Relaxed point defects in GaAlP2 (Pmc21)

Each is one defect in a periodic cell, named by the atoms that it adds and removes. Nearby atoms may have rearranged, and its site needn't be the most stable one. Unless it was free, the lattice is the bulk crystal's, which may come from another functional.

One P vacancy (Al12Ga12P23, charge +3), relaxed in r2SCAN:
47
Lattice="3.8565 -6.6762 6.3479 3.8565 -6.6762 -6.3479 7.7129 6.6762 0" pbc="T T T"
P 5.778 -7.777 -3.968
P 3.863 -4.493 -4.001
P 7.69 -4.482 -3.992
P 9.676 -1.102 -4.011
Al 9.663 -5.568 -3.216
Ga 11.606 -2.247 -3.165
Al 5.776 -5.573 -3.131
Al 9.64 1.089 -3.136
Ga 3.428 -2.482 -3.009
Ga 8.139 -2.466 -3.017
P 7.667 -8.926 -0.814
P 13.501 -5.557 -0.81
P 5.778 -5.55 -0.783
P 9.651 -5.498 -0.819
P 3.835 -2.235 -0.758
P 7.731 -2.22 -0.766
P 11.57 -2.212 -0.808
P 5.796 1.143 -0.765
P 9.646 1.124 -0.787
P 7.722 4.454 -0.803
Al 9.637 -7.784 -0.631
Ga 7.71 -11.14 -0.029
Al 5.772 -7.775 -0.028
Al 13.518 -7.773 -0.038
Ga 3.856 -4.469 0.035
Ga 7.694 -4.459 -0.014
Ga 11.606 -4.423 -0.035
Al 1.905 -1.098 0.021
Al 5.778 -1.107 -0.044
Al 9.67 -1.091 0.009
Ga 3.829 2.229 -0.006
Ga 7.75 2.255 0.025
P 5.764 -7.764 2.349
P 7.675 -4.468 2.348
P 11.62 -4.445 2.339
P 3.855 -4.472 2.386
P 5.77 -1.134 2.352
P 9.644 -1.111 2.368
P 7.721 2.227 2.374
Ga 3.819 -2.259 3.136
Ga 7.726 -2.221 3.128
Al 5.765 -5.559 3.214
Ga 11.552 -2.21 3.187
Al 9.638 1.112 3.172
Al 9.654 -5.062 3.332
P 7.76 -2.247 5.528
P 5.784 -5.561 5.566

One P vacancy (Al12Ga12P23, charge -3), loosely relaxed in r2SCAN:
47
Lattice="3.8565 -6.6762 6.3479 3.8565 -6.6762 -6.3479 7.7129 6.6762 0" pbc="T T T"
P 5.799 -7.731 -3.957
P 7.698 -4.295 -3.997
P 9.727 -1.068 -3.977
P 3.907 -4.236 -3.937
Al 5.797 -5.462 -3.194
Al 9.605 -5.487 -3.243
Ga 11.595 -2.225 -3.187
Ga 7.5 -1.883 -3.247
Ga 4.033 -1.827 -3.164
Al 9.7 1.188 -3.234
P 9.643 -5.481 -0.905
P 5.769 1.027 -0.95
P 5.791 -5.539 -0.796
P 13.535 -5.54 -0.795
P 7.71 -2.223 -0.773
P 11.595 -2.223 -0.797
P 9.666 1.103 -0.827
P 7.709 4.416 -0.81
P 7.777 -8.808 -0.745
P 3.84 -2.222 -0.743
Ga 7.672 2.154 -0.073
Ga 7.746 -11.048 0.033
Al 5.791 -7.769 0.024
Al 13.515 -7.791 0.004
Ga 11.567 -4.456 0.015
Ga 3.849 -4.431 0.023
Ga 7.735 -4.423 0.049
Al 1.923 -1.116 0.009
Al 5.784 -1.116 0.045
Al 9.63 -1.135 -0.009
Ga 3.903 2.23 -0.034
Al 9.669 -7.576 0.227
P 7.738 2.216 2.324
P 5.673 -7.847 2.386
P 7.795 -4.654 2.407
P 11.454 -4.675 2.372
P 3.844 -4.438 2.406
P 9.613 -1.164 2.376
P 5.804 -1.112 2.412
Al 9.59 -6.538 2.75
Al 5.766 -5.604 3.148
Ga 11.5 -2.39 3.141
Ga 7.706 -2.353 3.201
Ga 3.866 -2.186 3.22
Al 9.642 1.079 3.174
P 5.778 -5.553 5.545
P 7.679 -2.17 5.587

One P vacancy (Al12Ga12P23, charge +1), relaxed in r2SCAN:
47
Lattice="3.8565 -6.6762 6.3479 3.8565 -6.6762 -6.3479 7.7129 6.6762 0" pbc="T T T"
P 5.754 -7.723 -3.973
P 7.681 -4.397 -3.964
P 9.702 -1.029 -3.975
Al 9.616 -5.562 -3.172
Ga 3.858 -2.548 -3.17
Ga 7.743 -2.158 -3.168
Ga 11.575 -2.228 -3.18
Al 5.718 -5.467 -3.126
Al 9.754 1.221 -3.143
P 7.718 -8.837 -0.801
P 9.638 -5.56 -0.793
P 13.456 -5.569 -0.803
P 5.761 -5.545 -0.765
P 3.856 -2.25 -0.79
P 7.725 -2.206 -0.8
P 11.563 -2.219 -0.808
P 5.782 1.11 -0.8
P 9.662 1.143 -0.784
P 7.709 4.454 -0.815
Ga 7.716 -11.112 -0.452
Al 5.754 -7.795 0.01
Al 9.674 -7.784 0.022
Al 13.519 -7.796 0.004
Ga 7.715 -4.427 -0.008
Ga 11.545 -4.418 0.008
Al 1.918 -1.142 -0.008
Al 5.786 -1.12 -0.018
Al 9.647 -1.099 -0.015
Ga 7.706 2.238 -0.019
Ga 3.888 2.265 0.012
Ga 3.85 -4.431 0.085
P 5.827 -7.894 2.378
P 9.594 -7.885 2.387
P 3.866 -4.459 2.438
P 7.73 -4.463 2.372
P 11.603 -4.474 2.376
P 5.787 -1.113 2.364
P 9.637 -1.111 2.361
P 7.694 2.232 2.365
Al 5.832 -5.624 3.153
Al 9.638 -5.621 3.177
Ga 3.853 -2.182 3.158
Ga 7.717 -2.237 3.169
Ga 11.555 -2.237 3.156
Al 9.614 1.112 3.151
P 7.727 -2.209 5.546
P 5.837 -5.578 5.554

One P vacancy (Al12Ga12P23, charge -1), loosely relaxed in r2SCAN:
47
Lattice="3.8565 -6.6762 6.3479 3.8565 -6.6762 -6.3479 7.7129 6.6762 0" pbc="T T T"
P 5.803 -7.753 -3.95
P 7.752 -4.453 -3.983
P 9.742 -1.036 -4.006
P 3.906 -4.188 -3.935
Ga 7.565 -2.051 -3.626
Al 5.763 -5.479 -3.199
Ga 11.585 -2.243 -3.177
Ga 3.998 -1.71 -3.211
Al 9.691 1.214 -3.205
Al 9.644 -5.601 -3.114
P 7.676 -2.209 -1
P 5.79 1.033 -0.854
P 5.767 -5.561 -0.811
P 13.53 -5.549 -0.805
P 11.589 -2.253 -0.794
P 3.869 -2.188 -0.812
P 9.665 1.116 -0.816
P 7.752 4.415 -0.809
P 7.823 -8.836 -0.669
P 9.666 -5.67 -0.69
Ga 7.71 -4.422 -0.07
Al 9.604 -1.145 -0.091
Ga 7.734 -11.083 0.044
Al 5.794 -7.784 0.022
Al 13.574 -7.787 -0.02
Ga 11.577 -4.478 0.034
Ga 3.855 -4.404 -0.007
Al 5.812 -1.16 0.012
Al 1.955 -1.116 0.004
Ga 3.892 2.158 -0.014
Ga 7.703 2.185 -0.03
Al 9.862 -7.894 0.354
P 7.653 -4.484 2.337
P 9.601 -1.158 2.331
P 5.647 -7.796 2.376
P 11.435 -4.645 2.402
P 3.796 -4.379 2.393
P 5.817 -1.133 2.39
P 7.693 2.197 2.375
Al 9.38 -5.965 3.107
Al 5.689 -5.554 3.142
Ga 11.483 -2.353 3.158
Ga 7.711 -2.281 3.192
Al 9.629 1.09 3.158
Ga 3.884 -2.16 3.255
P 5.773 -5.563 5.537
P 7.792 -2.268 5.557

One P vacancy (Al12Ga12P23, charge +2, atomic moments summing to 0.3 μB), relaxed in r2SCAN:
47
Lattice="3.8565 -6.6762 6.3479 3.8565 -6.6762 -6.3479 7.7129 6.6762 0" pbc="T T T"
P 5.786 -7.782 -3.978
P 7.699 -4.466 -3.994
P 3.881 -4.449 -3.998
P 9.676 -1.079 -4.001
Al 5.78 -5.568 -3.156
Al 9.654 -5.563 -3.189
Ga 11.594 -2.245 -3.168
Al 9.652 1.134 -3.153
Ga 7.994 -2.364 -3.069
Ga 3.634 -2.334 -3.083
P 7.679 -8.916 -0.8
P 13.5 -5.554 -0.816
P 5.777 -5.55 -0.798
P 9.645 -5.508 -0.795
P 3.853 -2.22 -0.775
P 7.714 -2.214 -0.774
P 11.565 -2.215 -0.806
P 5.791 1.117 -0.798
P 9.643 1.128 -0.796
P 7.715 4.451 -0.801
Al 9.635 -7.778 -0.378
Ga 7.715 -11.138 -0.022
Al 5.769 -7.773 -0.022
Al 13.515 -7.771 -0.027
Ga 3.853 -4.452 0.012
Ga 7.687 -4.448 -0.002
Ga 11.602 -4.425 -0.015
Al 1.912 -1.101 -0.003
Al 5.778 -1.102 -0.003
Al 9.657 -1.092 0
Ga 3.844 2.215 -0.02
Ga 7.724 2.241 0.002
P 5.757 -7.774 2.349
P 3.849 -4.455 2.376
P 7.698 -4.469 2.362
P 11.586 -4.469 2.352
P 5.778 -1.125 2.375
P 9.64 -1.117 2.37
P 7.709 2.224 2.368
Al 5.767 -5.557 3.18
Al 9.645 -5.418 3.22
Ga 3.839 -2.243 3.153
Ga 7.728 -2.231 3.158
Ga 11.547 -2.243 3.189
Al 9.636 1.114 3.162
P 5.783 -5.56 5.544
P 7.743 -2.24 5.553

One P vacancy (Al12Ga12P23, charge -2, atomic moments summing to 0.4 μB), relaxed in r2SCAN:
47
Lattice="3.8565 -6.6762 6.3479 3.8565 -6.6762 -6.3479 7.7129 6.6762 0" pbc="T T T"
P 5.806 -7.728 -3.96
P 7.722 -4.322 -3.984
P 9.754 -1.045 -3.989
P 3.914 -4.202 -3.939
Ga 7.538 -1.883 -3.365
Al 5.792 -5.453 -3.196
Al 9.617 -5.525 -3.195
Ga 11.602 -2.229 -3.185
Ga 3.997 -1.769 -3.196
Al 9.712 1.205 -3.224
P 7.702 -2.222 -0.85
P 5.779 1.011 -0.918
P 9.649 -5.55 -0.82
P 5.782 -5.545 -0.802
P 13.534 -5.548 -0.802
P 3.85 -2.208 -0.778
P 11.588 -2.241 -0.798
P 9.665 1.106 -0.825
P 7.721 4.41 -0.813
P 7.774 -8.827 -0.728
Ga 7.684 2.161 -0.061
Ga 7.743 -11.067 0.036
Al 5.78 -7.773 0.019
Al 13.539 -7.791 -0.003
Ga 11.577 -4.469 0.024
Ga 3.847 -4.419 0.005
Ga 7.721 -4.424 0.016
Al 1.933 -1.118 0.001
Al 5.793 -1.146 0.037
Al 9.621 -1.14 -0.037
Ga 3.901 2.194 -0.021
Al 9.716 -7.704 0.221
P 7.721 2.211 2.342
P 5.644 -7.831 2.378
P 11.455 -4.672 2.385
P 7.757 -4.605 2.394
P 3.829 -4.417 2.394
P 9.602 -1.164 2.36
P 5.807 -1.123 2.406
Al 9.538 -6.346 2.951
Al 5.737 -5.589 3.145
Ga 11.48 -2.383 3.148
Ga 7.706 -2.33 3.199
Ga 3.867 -2.18 3.221
Al 9.637 1.083 3.164
P 5.779 -5.558 5.541
P 7.719 -2.215 5.586

One P vacancy (Al12Ga12P23, charge -4, atomic moments summing to 0.4 μB), relaxed in r2SCAN:
47
Lattice="3.8565 -6.6762 6.3479 3.8565 -6.6762 -6.3479 7.7129 6.6762 0" pbc="T T T"
P 5.79 -7.788 -3.965
P 7.705 -4.398 -3.99
P 9.61 -1.122 -3.967
P 3.882 -4.348 -3.947
Ga 7.206 -1.935 -3.431
Ga 4.326 -1.856 -3.328
Al 5.79 -5.527 -3.211
Al 9.595 -5.532 -3.187
Ga 11.54 -2.212 -3.199
Al 9.675 1.128 -3.238
P 5.783 1.048 -0.927
P 9.647 -5.56 -0.829
P 5.794 -5.549 -0.804
P 13.521 -5.543 -0.801
P 3.864 -2.214 -0.805
P 7.691 -2.212 -0.841
P 11.581 -2.212 -0.798
P 9.658 1.115 -0.82
P 7.712 4.442 -0.807
P 11.523 -8.852 -0.747
P 7.795 -8.825 -0.724
Ga 7.672 2.184 -0.052
Ga 7.744 -11.076 0.037
Al 5.802 -7.777 0.029
Al 13.497 -7.793 0.018
Ga 3.859 -4.406 0.005
Ga 7.743 -4.401 0.019
Ga 11.554 -4.447 0.015
Al 1.955 -1.131 -0.004
Al 5.786 -1.125 0.033
Al 9.599 -1.133 -0.021
Ga 3.91 2.224 -0.018
Al 9.678 -7.661 0.458
P 5.793 -7.844 2.385
P 11.488 -4.567 2.386
P 3.859 -4.455 2.399
P 7.766 -4.549 2.399
P 5.797 -1.11 2.407
P 9.624 -1.148 2.372
P 7.712 2.208 2.354
Al 9.59 -6.189 2.852
Al 5.795 -5.613 3.14
Ga 11.571 -2.306 3.132
Ga 7.7 -2.308 3.218
Ga 3.873 -2.211 3.237
Al 9.64 1.088 3.166
P 5.791 -5.562 5.537

One Ga vacancy (Al12Ga11P24, charge -3), loosely relaxed in r2SCAN:
47
Lattice="3.8565 -6.6762 6.3479 3.8565 -6.6762 -6.3479 7.7129 6.6762 0" pbc="T T T"
P 3.854 -4.454 -4.095
P 5.788 -7.781 -3.989
P 7.695 -4.467 -3.986
P 9.635 -1.103 -3.996
Al 9.624 -5.564 -3.181
Al 5.7 -5.527 -3.187
Ga 3.845 -2.325 -3.174
Ga 7.709 -2.23 -3.21
Ga 11.57 -2.221 -3.194
Al 9.719 1.153 -3.196
P 7.717 -9.045 -0.753
P 5.778 -5.564 -0.799
P 9.638 -5.556 -0.804
P 13.607 -5.498 -0.774
P 3.849 -2.22 -0.784
P 7.714 -2.214 -0.809
P 11.587 -2.223 -0.805
P 5.793 1.124 -0.806
P 9.639 1.121 -0.804
P 7.713 4.478 -0.799
Al 9.554 -7.823 -0.057
Al 13.472 -7.702 -0.06
Ga 3.775 2.178 -0.054
Al 5.877 -7.823 -0.042
Ga 7.704 -4.451 -0.01
Ga 11.641 -4.501 -0.05
Ga 3.861 -4.443 0.032
Al 5.775 -1.108 -0.009
Al 9.659 -1.111 -0.015
Al 1.94 -1.011 -0.044
Ga 7.716 2.254 -0.004
P 5.796 -7.794 2.361
P 9.619 -7.801 2.356
P 3.855 -4.459 2.386
P 7.709 -4.464 2.375
P 11.579 -4.471 2.366
P 5.782 -1.123 2.368
P 9.641 -1.118 2.362
P 7.712 2.212 2.375
Al 9.649 -5.577 3.159
Ga 7.716 -2.237 3.188
Ga 11.583 -2.241 3.161
Al 5.784 -5.585 3.253
Ga 3.838 -2.223 3.269
Al 9.639 1.104 3.25
P 5.659 -5.483 5.58
P 7.704 -2.227 5.56

One Ga vacancy (Al12Ga11P24, charge -2, atomic moments summing to 0.5 μB), loosely relaxed in r2SCAN:
47
Lattice="3.8565 -6.6762 6.3479 3.8565 -6.6762 -6.3479 7.7129 6.6762 0" pbc="T T T"
P 3.858 -4.435 -4.119
P 5.777 -7.774 -3.988
P 7.703 -4.464 -3.979
P 9.635 -1.085 -3.988
Al 9.623 -5.573 -3.183
Al 5.703 -5.515 -3.196
Ga 3.841 -2.321 -3.156
Ga 7.715 -2.232 -3.202
Ga 11.558 -2.212 -3.195
Al 9.717 1.174 -3.202
P 7.682 -9.015 -0.797
P 5.785 -5.578 -0.807
P 9.622 -5.617 -0.805
P 13.58 -5.457 -0.801
P 3.853 -2.218 -0.777
P 7.717 -2.236 -0.807
P 11.545 -2.239 -0.808
P 5.809 1.112 -0.803
P 9.636 1.127 -0.812
P 7.729 4.487 -0.806
Al 9.603 -7.881 -0.01
Al 5.803 -7.836 -0.012
Al 13.524 -7.688 -0.034
Ga 3.86 -4.453 0.018
Ga 7.71 -4.47 0.001
Ga 11.604 -4.501 -0.031
Al 5.787 -1.124 -0.005
Al 9.639 -1.102 -0.012
Al 1.947 -1.005 -0.041
Ga 3.816 2.178 -0.038
Ga 7.72 2.26 -0.005
P 5.792 -7.795 2.375
P 9.621 -7.81 2.377
P 3.865 -4.48 2.369
P 7.714 -4.463 2.381
P 11.572 -4.466 2.368
P 5.783 -1.133 2.376
P 9.637 -1.109 2.365
P 7.7 2.224 2.372
Al 9.649 -5.578 3.165
Ga 3.826 -2.249 3.198
Ga 7.722 -2.236 3.189
Ga 11.574 -2.235 3.158
Al 9.629 1.123 3.213
Al 5.798 -5.582 3.259
P 5.682 -5.455 5.588
P 7.748 -2.214 5.56

One Al vacancy (Al11Ga12P24, charge -3), loosely relaxed in r2SCAN:
47
Lattice="3.8565 -6.6762 6.3479 3.8565 -6.6762 -6.3479 7.7129 6.6762 0" pbc="T T T"
P 5.795 -7.811 -3.987
P 3.858 -4.455 -3.968
P 7.725 -4.464 -3.972
P 9.64 -1.124 -3.978
Al 9.636 -5.661 -3.192
Al 5.797 -5.577 -3.188
Ga 11.579 -2.248 -3.185
Al 9.645 1.104 -3.169
Ga 7.712 -2.253 -3.079
Ga 3.853 -2.232 -3.073
P 7.706 -8.896 -0.784
P 9.635 -5.558 -0.802
P 13.5 -5.553 -0.81
P 5.79 -5.541 -0.805
P 11.566 -2.21 -0.797
P 5.79 0.96 -0.76
P 9.64 1.112 -0.8
P 7.715 4.465 -0.799
P 3.985 -2.14 -0.747
P 7.574 -2.127 -0.748
Ga 7.631 2.194 -0.066
Ga 7.735 -11.126 0.003
Al 5.783 -7.765 -0.004
Al 9.642 -7.781 0.019
Al 13.494 -7.79 -0.008
Ga 11.556 -4.442 -0.005
Ga 3.839 -4.349 -0.046
Ga 7.726 -4.334 -0.031
Al 1.998 -1.163 -0.048
Al 9.561 -1.154 -0.05
Ga 3.953 2.196 -0.033
P 5.783 -1.131 2.246
P 5.782 -7.796 2.37
P 9.639 -7.797 2.375
P 7.721 -4.451 2.375
P 11.566 -4.462 2.378
P 3.85 -4.447 2.368
P 9.62 -1.128 2.358
P 7.696 2.207 2.358
Al 9.637 1.11 3.139
Al 5.784 -5.555 3.155
Ga 3.934 -2.193 3.167
Ga 7.629 -2.198 3.177
Ga 11.553 -2.224 3.171
Al 9.629 -5.568 3.252
P 5.804 -5.565 5.542
P 7.709 -2.219 5.566

One Al vacancy (Al11Ga12P24, charge -2, atomic moments summing to 0.5 μB), loosely relaxed in r2SCAN:
47
Lattice="3.8565 -6.6762 6.3479 3.8565 -6.6762 -6.3479 7.7129 6.6762 0" pbc="T T T"
P 5.786 -7.8 -3.977
P 7.726 -4.466 -3.965
P 3.855 -4.447 -3.96
P 9.648 -1.125 -3.976
Al 9.63 -5.669 -3.185
Al 5.791 -5.566 -3.181
Ga 11.578 -2.248 -3.177
Al 9.648 1.104 -3.167
Ga 3.852 -2.208 -3.124
Ga 7.73 -2.249 -3.079
P 7.706 -8.889 -0.794
P 9.643 -5.561 -0.801
P 13.506 -5.571 -0.809
P 5.808 -5.532 -0.801
P 11.581 -2.223 -0.795
P 3.939 -2.106 -0.785
P 7.586 -2.105 -0.751
P 5.751 0.992 -0.797
P 9.68 1.128 -0.795
P 7.702 4.404 -0.795
Ga 7.712 -11.11 0.012
Al 5.787 -7.763 -0.001
Al 9.645 -7.792 0.007
Al 13.497 -7.808 -0.003
Ga 11.569 -4.458 -0.005
Ga 3.897 -4.342 -0.014
Ga 7.743 -4.329 -0.029
Al 9.593 -1.158 -0.042
Al 1.953 -1.146 -0.022
Ga 7.672 2.137 -0.009
Ga 3.893 2.194 -0.006
P 5.783 -1.13 2.213
P 5.767 -7.789 2.374
P 9.654 -7.809 2.361
P 11.568 -4.471 2.38
P 3.853 -4.431 2.376
P 7.71 -4.443 2.37
P 9.63 -1.127 2.359
P 7.695 2.194 2.382
Al 9.645 1.106 3.146
Al 9.617 -5.582 3.195
Al 5.777 -5.548 3.159
Ga 3.93 -2.173 3.164
Ga 7.632 -2.187 3.162
Ga 11.547 -2.237 3.174
P 5.766 -5.564 5.545
P 7.715 -2.232 5.549

One interstitial P atom (Al12Ga12P25, charge +1), loosely relaxed in r2SCAN:
49
Lattice="3.8565 -6.6762 6.3479 3.8565 -6.6762 -6.3479 7.7129 6.6762 0" pbc="T T T"
P 5.677 -7.778 -4.011
P 3.849 -4.442 -4.002
P 9.617 -1.133 -4.003
P 7.686 -4.439 -3.928
Ga 11.543 -2.291 -3.26
Al 9.641 1.127 -3.262
Al 5.739 -5.569 -3.175
Al 9.603 -5.584 -3.156
Ga 3.874 -2.244 -3.169
Ga 7.719 -2.204 -3.161
P 11.678 -2.313 -0.913
P 9.667 1.235 -0.912
P 7.695 -8.901 -0.769
P 5.755 -5.568 -0.8
P 9.625 -5.583 -0.793
P 13.496 -5.585 -0.837
P 3.86 -2.199 -0.814
P 5.773 1.119 -0.782
P 7.704 4.42 -0.804
P 7.757 -2.229 -0.553
Al 9.944 -0.965 -0.278
Al 13.486 -7.811 -0.057
Ga 7.695 -11.126 -0.01
Al 5.782 -7.792 0.027
Al 9.644 -7.811 -0.005
Ga 7.694 -4.53 0.039
Ga 11.551 -4.489 -0.029
Ga 3.869 -4.392 0.005
Al 1.915 -1.116 -0.025
Ga 3.837 2.243 0.008
Ga 7.708 2.19 -0.002
Al 5.716 -1.078 0.066
P 8.192 -1.036 1.494
P 10.288 -0.829 2.05
P 11.531 -4.512 2.329
P 5.797 -7.841 2.397
P 9.653 -7.805 2.401
P 7.646 -4.598 2.385
P 3.879 -4.359 2.379
P 5.492 -1.114 2.435
P 7.698 2.149 2.352
Al 9.706 1.205 3.141
Al 5.711 -5.623 3.196
Al 9.621 -5.587 3.201
Ga 7.307 -2.441 3.158
Ga 11.646 -2.36 3.197
Ga 3.651 -2.207 3.24
P 7.698 -2.231 5.488
P 5.768 -5.558 5.56

One interstitial P atom (Al12Ga12P25, charge +3), loosely relaxed in r2SCAN:
49
Lattice="3.8565 -6.6762 6.3479 3.8565 -6.6762 -6.3479 7.7129 6.6762 0" pbc="T T T"
P 5.778 -7.81 -3.993
P 3.858 -4.52 -4.027
P 7.713 -4.454 -3.98
P 9.638 -1.133 -4.017
Ga 3.85 -2.299 -3.356
Al 5.797 -5.583 -3.23
Al 9.64 -5.569 -3.21
Ga 7.722 -2.224 -3.216
Ga 11.55 -2.233 -3.205
Al 9.619 1.084 -3.246
P 3.864 0.006 -1.66
P 7.736 -8.885 -0.86
P 13.496 -5.57 -0.86
P 5.817 -5.535 -0.861
P 7.755 -2.22 -0.859
P 11.576 -2.218 -0.852
P 3.842 -2.135 -0.889
P 5.727 1.092 -0.878
P 9.625 1.124 -0.869
P 7.655 4.437 -0.88
P 9.658 -5.549 -0.846
Al 5.782 -7.787 -0.068
Ga 11.573 -4.425 -0.053
Ga 7.569 -11.043 -0.001
Al 9.644 -7.763 -0.045
Al 13.488 -7.776 -0.022
Ga 3.867 -4.602 0.016
Ga 7.749 -4.435 -0.046
Al 1.81 -1.168 0.029
Al 5.891 -1.162 0.033
Al 9.667 -1.117 -0.035
Ga 7.838 2.313 0.046
Ga 3.854 2.382 0.055
P 5.771 -7.804 2.313
P 9.651 -7.809 2.331
P 3.832 -4.445 2.339
P 7.721 -4.428 2.325
P 11.596 -4.446 2.308
P 9.644 -1.121 2.322
P 5.783 -1.119 2.358
P 7.706 2.218 2.357
Al 5.772 -5.549 3.038
Al 9.677 -5.544 3.034
Ga 3.858 -2.227 3.125
Ga 7.728 -2.22 3.124
Ga 11.559 -2.242 3.097
Al 9.629 1.089 3.12
P 5.832 -5.593 5.478
P 7.714 -2.174 5.486

One interstitial P atom (Al12Ga12P25, charge -1), loosely relaxed in r2SCAN:
49
Lattice="3.8565 -6.6762 6.3479 3.8565 -6.6762 -6.3479 7.7129 6.6762 0" pbc="T T T"
P 5.801 -7.763 -3.998
P 3.89 -4.475 -3.996
P 7.761 -4.431 -3.977
P 9.743 -1.107 -3.973
P 5.989 -1.146 -3.926
Al 5.824 -5.546 -3.191
Ga 11.629 -2.249 -3.183
Al 9.671 -5.539 -3.149
Ga 4.116 -2.342 -3.092
Ga 7.875 -2.227 -3.137
Al 9.689 1.106 -3.148
P 7.728 -8.891 -0.834
P 9.661 -5.557 -0.765
P 13.545 -5.568 -0.8
P 5.835 -5.522 -0.824
P 3.914 -2.235 -0.765
P 7.788 -2.195 -0.778
P 11.628 -2.244 -0.826
P 5.811 1.123 -0.805
P 9.705 1.116 -0.772
P 7.731 4.421 -0.763
Ga 7.757 -11.104 -0.035
Al 5.822 -7.751 0.021
Al 13.519 -7.791 0.005
Ga 7.745 -4.41 0.047
Ga 11.611 -4.45 0.002
Al 1.964 -1.115 -0.03
Al 5.836 -1.097 0.003
Al 9.732 -1.117 0.048
Ga 7.749 2.196 0.023
Ga 3.887 2.251 -0.011
Al 9.62 -7.788 0.059
Ga 3.921 -4.451 0.055
P 4.717 -7.405 2.111
P 6.969 -7.362 2.101
P 11.583 -4.53 2.382
P 3.906 -4.342 2.408
P 7.746 -4.31 2.422
P 5.765 -1.053 2.372
P 9.552 -1.091 2.418
P 7.762 2.208 2.386
Al 5.835 -5.529 3.148
Al 9.615 -5.584 3.164
Ga 11.389 -2.376 3.249
Ga 3.861 -2.162 3.155
Ga 7.657 -2.137 3.207
Al 9.729 1.133 3.171
P 5.827 -5.571 5.52
P 7.709 -2.189 5.572

One interstitial P atom (Al12Ga12P25, charge -3), relaxed in r2SCAN:
49
Lattice="3.8565 -6.6762 6.3479 3.8565 -6.6762 -6.3479 7.7129 6.6762 0" pbc="T T T"
P 9.599 -1.083 -4.052
P 5.729 -7.749 -3.965
P 3.903 -4.479 -3.985
P 7.81 -4.499 -4.05
Al 9.804 -5.736 -3.367
Al 5.874 -5.553 -3.203
Ga 7.754 -2.284 -3.242
Ga 3.943 -2.236 -3.167
Al 9.672 1.083 -3.2
Ga 11.503 -2.015 -3.093
P 9.686 -5.603 -0.915
P 13.474 -5.588 -0.899
P 7.723 -2.263 -0.878
P 5.784 1.121 -0.865
P 7.634 -8.96 -0.76
P 5.807 -5.582 -0.825
P 3.937 -2.195 -0.787
P 9.675 1.115 -0.839
P 11.491 -2.141 -0.733
P 7.789 4.402 -0.742
Al 9.63 -7.816 -0.082
Al 13.517 -7.804 -0.089
Ga 7.762 -4.471 -0.086
Ga 11.581 -4.428 -0.064
Ga 3.866 2.246 -0.082
Ga 7.683 -11.186 -0.012
Al 5.744 -7.806 0.03
Ga 3.866 -4.433 -0.029
Al 1.97 -1.133 0.008
Ga 7.734 2.162 0.145
Al 5.895 -1.075 0.167
Al 9.514 -1.058 0.209
P 7.668 -0.119 1.565
P 9.689 -7.808 2.31
P 3.72 -4.627 2.347
P 7.695 -4.451 2.3
P 11.634 -4.512 2.333
P 5.893 -7.814 2.391
P 5.378 -1.383 2.493
P 9.96 -1.384 2.526
P 7.708 2.527 2.502
Ga 7.672 -2.133 3.002
Al 9.433 0.899 2.998
Al 5.758 -5.57 3.125
Al 9.645 -5.549 3.115
Ga 3.559 -2.46 3.242
Ga 11.823 -2.369 3.275
P 7.709 -2.209 5.45
P 5.781 -5.576 5.511

One interstitial P atom (Al12Ga12P25, charge +2, atomic moments summing to 0.5 μB), loosely relaxed in r2SCAN:
49
Lattice="3.8565 -6.6762 6.3479 3.8565 -6.6762 -6.3479 7.7129 6.6762 0" pbc="T T T"
P 5.783 -7.813 -3.994
P 3.856 -4.514 -4.034
P 7.717 -4.451 -3.982
P 9.64 -1.133 -4.026
Ga 3.852 -2.288 -3.332
Al 5.796 -5.582 -3.235
Al 9.652 -5.565 -3.224
Ga 7.717 -2.221 -3.217
Ga 11.552 -2.241 -3.212
Al 9.624 1.086 -3.246
P 3.823 0.019 -1.501
P 7.733 -8.879 -0.864
P 13.486 -5.559 -0.864
P 5.813 -5.542 -0.865
P 9.646 -5.545 -0.856
P 3.845 -2.216 -0.875
P 7.74 -2.216 -0.855
P 11.574 -2.226 -0.853
P 9.633 1.107 -0.87
P 7.678 4.46 -0.88
P 5.792 1.135 -0.844
Al 5.78 -7.786 -0.076
Ga 7.735 -4.43 -0.054
Ga 7.575 -11.044 -0.013
Al 9.644 -7.759 -0.05
Al 13.496 -7.769 -0.035
Ga 3.856 -4.576 -0.01
Ga 11.564 -4.436 -0.046
Al 1.839 -1.164 0.024
Al 5.862 -1.144 0.016
Al 9.659 -1.12 -0.043
Ga 7.815 2.302 -0.002
Ga 3.875 2.383 0.047
P 5.775 -7.814 2.298
P 9.648 -7.808 2.322
P 3.856 -4.463 2.329
P 11.578 -4.462 2.317
P 7.718 -4.432 2.313
P 9.646 -1.121 2.319
P 7.72 2.221 2.332
P 5.784 -1.119 2.35
Al 5.802 -5.577 3.067
Al 9.644 -5.56 3.074
Ga 3.863 -2.242 3.117
Ga 7.727 -2.227 3.113
Ga 11.565 -2.246 3.093
Al 9.641 1.099 3.11
P 5.783 -5.551 5.506
P 7.717 -2.166 5.482
